Relaxed crystal structures

CaRh6Sb4 (P-6m2), relaxed in r2SCAN:
{"group": "P-6m2", "cell": {"a": 7.601, "c": 3.981}, "sites": [["Ca", "1a", 0, 0, 0], ["Rh", "3j", 0.5356, 0.4644, 0], ["Rh", "3k", 0.2019, 0.7981, 0.5], ["Sb", "1c", "1/3", "2/3", 0], ["Sb", "3k", 0.811, 0.189, 0.5]]}

YbRh6Si4 (P-6m2), relaxed in r2SCAN:
{"group": "P-6m2", "cell": {"a": 6.976, "c": 3.74}, "sites": [["Yb", "1a", 0, 0, 0], ["Rh", "3j", 0.5332, 0.4668, 0], ["Rh", "3k", 0.1985, 0.8015, 0.5], ["Si", "1c", "1/3", "2/3", 0], ["Si", "3k", 0.7999, 0.2001, 0.5]]}

YRh6B4 (P-6m2), relaxed in r2SCAN:
{"group": "P-6m2", "cell": {"a": 6.591, "c": 3.479}, "sites": [["Y", "1a", 0, 0, 0], ["Rh", "3j", 0.5351, 0.4649, 0], ["Rh", "3k", 0.1967, 0.8033, 0.5], ["B", "1c", "1/3", "2/3", 0], ["B", "3k", 0.7973, 0.2027, 0.5]]}

LaRh6Be4 (P-6m2), relaxed in r2SCAN:
{"group": "P-6m2", "cell": {"a": 6.731, "c": 3.719}, "sites": [["La", "1a", 0, 0, 0], ["Rh", "3j", 0.5336, 0.4664, 0], ["Rh", "3k", 0.1999, 0.8001, 0.5], ["Be", "1c", "1/3", "2/3", 0], ["Be", "3k", 0.7812, 0.2188, 0.5]]}

ScRh4Be6 (P-6m2), relaxed in r2SCAN:
{"group": "P-6m2", "cell": {"a": 6.372, "c": 3.695}, "sites": [["Sc", "1a", 0, 0, 0], ["Be", "3j", 0.5402, 0.4598, 0], ["Be", "3k", 0.2128, 0.7872, 0.5], ["Rh", "1c", "1/3", "2/3", 0], ["Rh", "3k", 0.8121, 0.1879, 0.5]]}

LaRh4Be6 (P-6m2), relaxed in r2SCAN:
{"group": "P-6m2", "cell": {"a": 6.578, "c": 3.768}, "sites": [["La", "1a", 0, 0, 0], ["Be", "3j", 0.5387, 0.4613, 0], ["Be", "3k", 0.2166, 0.7834, 0.5], ["Rh", "1c", "1/3", "2/3", 0], ["Rh", "3k", 0.8039, 0.1961, 0.5]]}

CaRh6BeSi3 (P-6m2), relaxed in r2SCAN:
{"group": "P-6m2", "cell": {"a": 6.929, "c": 3.704}, "sites": [["Ca", "1a", 0, 0, 0], ["Rh", "3j", 0.5321, 0.4679, 0], ["Rh", "3k", 0.1999, 0.8001, 0.5], ["Be", "1c", "1/3", "2/3", 0], ["Si", "3k", 0.7987, 0.2013, 0.5]]}

LaRh4Al6 (P-6m2), relaxed in r2SCAN:
{"group": "P-6m2", "cell": {"a": 7.243, "c": 3.988}, "sites": [["La", "1a", 0, 0, 0], ["Al", "3j", 0.5341, 0.4659, 0], ["Al", "3k", 0.2022, 0.7978, 0.5], ["Rh", "1c", "1/3", "2/3", 0], ["Rh", "3k", 0.7965, 0.2035, 0.5]]}

LaRh4Si6 (P-6m2), relaxed in r2SCAN:
{"group": "P-6m2", "cell": {"a": 7.199, "c": 3.732}, "sites": [["La", "1a", 0, 0, 0], ["Si", "3j", 0.5298, 0.4702, 0], ["Si", "3k", 0.1975, 0.8025, 0.5], ["Rh", "1c", "1/3", "2/3", 0], ["Rh", "3k", 0.7953, 0.2047, 0.5]]}

CeRh6Si4 (P-6m2), relaxed in PBEsol:
{"group": "P-6m2", "cell": {"a": 6.955, "c": 3.762}, "sites": [["Ce", "1a", 0, 0, 0], ["Rh", "3j", 0.5325, 0.4675, 0], ["Rh", "3k", 0.1987, 0.8013, 0.5], ["Si", "1c", "1/3", "2/3", 0], ["Si", "3k", 0.7988, 0.2012, 0.5]]}

ZrRh6Si4 (P-6m2), relaxed in r2SCAN:
{"group": "P-6m2", "cell": {"a": 6.932, "c": 3.717}, "sites": [["Zr", "1a", 0, 0, 0], ["Rh", "3j", 0.5325, 0.4675, 0], ["Rh", "3k", 0.1954, 0.8046, 0.5], ["Si", "1c", "1/3", "2/3", 0], ["Si", "3k", 0.8018, 0.1982, 0.5]]}

YRh6Si3B (P-6m2), relaxed in PBEsol:
{"group": "P-6m2", "cell": {"a": 6.801, "c": 3.725}, "sites": [["Y", "1a", 0, 0, 0], ["Rh", "3j", 0.5273, 0.4727, 0], ["Rh", "3k", 0.2023, 0.7977, 0.5], ["B", "1c", "1/3", "2/3", 0], ["Si", "3k", 0.7998, 0.2002, 0.5]]}

CaRh6Si4 (P-6m2), relaxed in r2SCAN:
{"group": "P-6m2", "cell": {"a": 6.977, "c": 3.755}, "sites": [["Ca", "1a", 0, 0, 0], ["Rh", "3j", 0.5332, 0.4668, 0], ["Rh", "3k", 0.1989, 0.8011, 0.5], ["Si", "1c", "1/3", "2/3", 0], ["Si", "3k", 0.7986, 0.2014, 0.5]]}
